Relaxed structures: Pnma BaCu2Se2(001) on R-3c Al2O3(11-23)

2 cells of BaCu2Se2(001) on 2 of Al2O3(11-23), with [010] along [3-2-1-1]; the film is strained by +4.8% and −2.6% in the plane and −0.5% along its normal. The learned potential PET-MAD placed the film on the substrate, for up to three pairs of terminations. DFT then relaxed up to 6 Å on each side of the interface, with the rest of the substrate held and the rest of the film rigid, and the same atoms of each slab alone.

The interface (64 Al, 20 Ba, 40 Cu, 96 O and 40 Se atoms), relaxed in r2SCAN+rVV10:
260
Lattice="-2.9097 7.9246 0 -10.229 0 0 0 0 57.6" pbc="T T F"
Al -5.813 0.337 7.212
Al -0.699 0.337 7.212
O -7.489 0.616 7.222
O -2.375 0.616 7.222
O -6.798 3.357 7.381
O -1.683 3.357 7.381
O -11.247 5.739 7.406
O -6.132 5.739 7.406
O -9.153 3.881 7.492
O -4.039 3.881 7.492
Al -7.748 4.957 7.566
Al -2.634 4.957 7.566
O -8.63 6.601 7.638
O -3.515 6.601 7.638
O -9.819 1.463 7.719
O -4.705 1.463 7.719
Al -8.183 2.3 7.706
Al -3.068 2.3 7.706
Al -10.634 4.222 8.397
Al -5.519 4.222 8.397
Al -10.568 6.993 8.42
Al -5.453 6.993 8.42
O -7.453 4.918 9.39
O -2.339 4.918 9.39
O -8.221 2.165 9.548
O -3.106 2.165 9.548
O -11.852 7.645 9.528
O -6.737 7.645 9.528
Al -9.975 1.388 9.58
Al -4.86 1.388 9.58
O -6.328 0.231 9.652
O -1.214 0.231 9.652
O -9.946 5.72 9.694
O -4.831 5.72 9.694
Al -8.204 6.515 9.773
Al -3.09 6.515 9.773
O -10.776 3.009 9.867
O -5.661 3.009 9.867
Al -7.439 3.528 10.535
Al -2.324 3.528 10.535
Al -7.76 0.737 10.764
Al -2.645 0.737 10.764
O -9.59 1.24 11.428
O -4.476 1.24 11.428
O -8.905 4.016 11.586
O -3.791 4.016 11.586
Al -10.02 5.634 11.587
Al -4.905 5.634 11.587
O -8.23 6.443 11.586
O -3.115 6.443 11.586
O -7.023 2.07 11.82
O -1.909 2.07 11.82
Al -10.348 2.879 11.82
Al -5.233 2.879 11.82
O -11.462 4.497 11.82
O -6.348 4.497 11.82
O -10.787 7.27 11.989
O -5.673 7.27 11.989
Al -12.577 7.768 12.627
Al -7.463 7.768 12.627
Al -7.79 5.013 12.86
Al -2.676 5.013 12.86
O -9.58 5.512 13.498
O -4.466 5.512 13.498
O -5.995 0.361 13.667
O -0.881 0.361 13.667
Al -7.11 1.978 13.668
Al -1.996 1.978 13.668
O -10.435 2.788 13.667
O -5.32 2.788 13.667
O -8.553 0.841 13.901
O -3.438 0.841 13.901
O -12.138 6.339 13.901
O -7.023 6.339 13.901
Al -10.348 7.148 13.9
Al -5.233 7.148 13.9
O -7.878 3.615 14.07
O -2.763 3.615 14.07
Al -9.668 4.113 14.708
Al -4.553 4.113 14.708
Al -9.995 1.358 14.941
Al -4.881 1.358 14.941
O -6.671 1.856 15.578
O -1.556 1.856 15.578
O -11.11 4.63 15.748
O -5.995 4.63 15.748
Al -12.225 6.247 15.748
Al -7.11 6.247 15.748
O -10.435 7.057 15.748
O -5.32 7.057 15.748
O -9.228 2.683 15.982
O -4.114 2.683 15.982
Al -7.438 3.492 15.981
Al -2.323 3.492 15.981
O -8.553 5.11 15.982
O -3.438 5.11 15.982
O -12.992 7.884 16.151
O -7.878 7.884 16.151
Al -6.758 0.457 16.789
Al -1.643 0.457 16.789
Al -9.995 5.627 17.021
Al -4.881 5.627 17.021
O -11.785 6.125 17.659
O -6.671 6.125 17.659
O -8.2 0.974 17.828
O -3.086 0.974 17.828
Al -9.315 2.592 17.829
Al -4.201 2.592 17.829
O -7.525 3.401 17.828
O -2.411 3.401 17.828
O -9.217 6.945 18.049
O -10.756 1.45 18.068
O -5.639 1.453 18.061
O -4.09 6.942 18.053
Al -12.54 7.771 18.086
Al -7.427 7.769 18.085
O -10.085 4.225 18.231
O -4.956 4.23 18.234
Al -11.884 4.731 18.878
Al -6.76 4.718 18.874
Al -1.991 1.947 19.104
Al -7.09 1.957 19.106
O -8.893 2.464 19.776
O -3.755 2.468 19.772
O -8.213 5.237 19.899
Al -9.279 6.832 19.871
Al -4.154 6.835 19.87
O -7.501 7.686 19.943
O -3.082 5.246 19.963
O -12.642 7.68 19.979
O -6.317 3.278 20.125
O -1.204 3.274 20.127
Al -9.664 4.095 20.131
O -10.755 5.719 20.147
O -5.613 5.741 20.123
O -7.182 0.518 20.233
Al -4.549 4.094 20.154
O -2.022 0.522 20.264
Al -9.015 1.152 21.083
Al -3.913 1.194 21.124
Al -6.984 6.293 21.192
Al -12.123 6.263 21.273
O -8.849 6.736 21.828
Al -1.3 3.192 21.943
Al -6.779 0.442 22.018
O -5.386 1.524 22.035
Al -6.355 3.151 22.005
O -9.86 4.024 22.014
O -4.704 4.029 21.979
O -3.726 6.747 21.996
Al -1.704 0.451 22.056
O -10.472 1.512 22.185
O -7.799 1.991 22.25
O -2.631 2.031 22.245
O -7.142 4.796 22.296
O -11.342 7.547 22.299
O -6.27 7.581 22.285
O -2.056 4.803 22.489
Al -8.785 5.18 22.694
Al -3.764 5.165 22.868
Cu -3.865 0.104 24.2
Ba -9.251 0.952 24.393
Se -6.287 2.502 24.78
Se -8.542 5.998 24.892
Cu -3.993 3.217 25.003
Se -4.059 5.6 25.236
Cu -6.137 0.288 25.504
Se -2.515 1.518 25.678
Cu -7.789 3.941 25.809
Ba -11.326 4.658 26.025
Ba -6.547 6.761 27.46
Se -9.964 7.463 27.704
Ba -5.477 2.614 27.818
Se -8.73 3.365 27.853
Cu -2.085 1.869 28.071
Cu -3.472 5.861 28.635
Cu -8.425 1.13 28.93
Se -0.491 0.247 28.951
Se -1.908 4.149 29.008
Cu -9.742 5.308 28.986
Se -3.95 0.998 29.922
Se -5.405 4.961 29.922
Cu -7.699 3.923 29.966
Cu -9.154 7.886 29.966
Cu -3.759 3.348 30.686
Cu -5.213 7.311 30.686
Se -7.494 1.729 31.303
Se -8.948 5.692 31.303
Ba -10.671 2.567 31.39
Ba -12.126 6.529 31.39
Ba -4.829 0.585 32.957
Se -3.105 3.715 33.043
Ba -6.284 4.547 32.957
Se -4.559 7.678 33.043
Cu -8.146 1.364 33.666
Cu -9.601 5.326 33.666
Cu -1.859 1.945 34.381
Se -9.792 2.978 34.426
Cu -3.313 5.907 34.381
Se -11.247 6.94 34.426
Se -6.282 2.24 35.267
Cu -3.985 3.276 35.312
Se -7.737 6.203 35.267
Cu -5.44 7.239 35.312
Cu -7.928 3.854 36.029
Cu -9.383 7.816 36.029
Se -2.74 1.504 36.65
Se -4.195 5.466 36.65
Ba -9.791 0.67 36.737
Ba -11.245 4.632 36.737
Ba -5.402 2.655 38.303
Ba -6.857 6.617 38.303
Se -8.579 3.487 38.39
Se -10.034 7.45 38.39
Cu -2.086 1.871 39.012
Cu -3.541 5.833 39.012
Cu -8.374 1.296 39.727
Cu -9.829 5.258 39.727
Se -0.44 0.255 39.772
Se -1.895 4.218 39.772
Se -3.95 0.998 40.614
Se -5.405 4.961 40.614
Cu -7.699 3.923 40.659
Cu -9.154 7.886 40.659
Cu -3.759 3.348 41.378
Cu -5.213 7.311 41.378
Se -7.494 1.729 41.996
Se -8.948 5.692 41.996
Ba -10.671 2.567 42.083
Ba -12.126 6.529 42.083
Ba -4.829 0.585 43.65
Ba -6.284 4.547 43.65
Se -3.105 3.715 43.735
Se -4.559 7.678 43.735
Cu -8.146 1.364 44.358
Cu -9.601 5.326 44.358
Cu -1.859 1.945 45.073
Se -9.792 2.978 45.119
Cu -3.313 5.907 45.073
Se -11.247 6.94 45.119
Se -6.333 2.258 45.987
Cu -4.04 3.204 45.96
Se -7.788 6.22 45.987
Cu -5.495 7.167 45.96
Cu -7.937 3.881 46.87
Cu -9.392 7.843 46.87
Ba -9.882 0.589 47.298
Se -2.785 1.509 47.302
Ba -11.337 4.552 47.298
Se -4.24 5.471 47.302
Ba -5.34 2.766 48.988
Ba -6.795 6.728 48.988
Se -8.472 3.832 49.246
Se -9.927 7.794 49.246
Cu -1.782 2.072 49.532
Cu -3.236 6.035 49.532
Cu -8.874 1.559 49.928
Cu -10.329 5.521 49.928
Se -0.626 0.26 50.468
Se -2.081 4.222 50.468

The strained slab of Pnma BaCu2Se2(001) alone (20 Ba, 40 Cu and 40 Se atoms), relaxed in r2SCAN+rVV10:
100
Lattice="-2.9097 7.9246 0 -10.229 0 0 0 0 40.32" pbc="T T F"
Se -6.81 2.322 7.161
Se -8.267 6.286 7.16
Cu -3.951 0.183 7.638
Cu -5.401 4.141 7.639
Cu -6.37 0.238 8.204
Cu -7.822 4.202 8.199
Se -2.631 1.831 8.568
Se -4.085 5.793 8.568
Ba -9.795 0.765 8.747
Ba -11.25 4.727 8.747
Ba -5.393 2.651 10.304
Ba -6.847 6.614 10.302
Se -8.633 3.505 10.429
Se -10.089 7.467 10.43
Cu -2.129 1.873 10.945
Cu -3.583 5.836 10.945
Cu -8.384 1.269 11.749
Cu -9.838 5.23 11.749
Se -0.459 0.278 11.753
Se -1.914 4.24 11.753
Se -3.956 1.019 12.608
Se -5.411 4.981 12.608
Cu -7.705 3.943 12.653
Cu -9.16 7.906 12.653
Cu -3.765 3.369 13.372
Cu -5.219 7.331 13.372
Se -7.5 1.749 13.99
Se -8.954 5.712 13.99
Ba -10.677 2.587 14.077
Ba -12.132 6.549 14.077
Ba -4.835 0.605 15.644
Ba -6.29 4.567 15.644
Se -3.111 3.736 15.729
Se -4.566 7.698 15.729
Cu -8.152 1.384 16.352
Cu -9.607 5.346 16.352
Cu -1.865 1.965 17.067
Se -9.798 2.998 17.113
Cu -3.319 5.927 17.067
Se -11.253 6.96 17.113
Se -6.288 2.26 17.953
Cu -3.991 3.297 17.998
Se -7.743 6.223 17.953
Cu -5.446 7.259 17.998
Cu -7.934 3.874 18.715
Cu -9.389 7.836 18.715
Se -2.746 1.524 19.336
Se -4.201 5.487 19.336
Ba -9.797 0.69 19.423
Ba -11.251 4.652 19.423
Ba -5.408 2.675 20.989
Ba -6.863 6.638 20.989
Se -8.585 3.507 21.077
Se -10.04 7.47 21.077
Cu -2.092 1.891 21.698
Cu -3.546 5.853 21.698
Cu -8.38 1.316 22.413
Cu -9.835 5.278 22.413
Se -0.446 0.275 22.458
Se -1.901 4.238 22.458
Se -3.956 1.019 23.301
Cu -7.705 3.943 23.345
Se -5.411 4.981 23.301
Cu -9.16 7.906 23.345
Cu -3.765 3.369 24.064
Cu -5.219 7.331 24.064
Se -7.5 1.749 24.682
Se -8.954 5.712 24.682
Ba -10.677 2.587 24.769
Ba -12.132 6.549 24.769
Ba -4.835 0.605 26.336
Ba -6.29 4.567 26.336
Se -3.111 3.736 26.422
Se -4.566 7.698 26.422
Cu -8.152 1.384 27.045
Cu -9.607 5.346 27.045
Cu -1.865 1.965 27.76
Se -9.798 2.998 27.805
Cu -3.319 5.927 27.76
Se -11.253 6.96 27.805
Cu -4.046 3.225 28.647
Cu -5.501 7.187 28.647
Se -6.339 2.278 28.673
Se -7.794 6.24 28.673
Cu -7.943 3.901 29.556
Cu -9.398 7.863 29.556
Ba -9.888 0.61 29.985
Se -2.791 1.529 29.989
Ba -11.343 4.572 29.985
Se -4.246 5.491 29.989
Ba -5.346 2.786 31.675
Ba -6.801 6.748 31.675
Se -8.478 3.852 31.933
Se -9.933 7.814 31.933
Cu -1.788 2.093 32.219
Cu -3.242 6.055 32.219
Cu -8.88 1.579 32.614
Cu -10.335 5.541 32.614
Se -0.632 0.28 33.154
Se -2.087 4.242 33.154
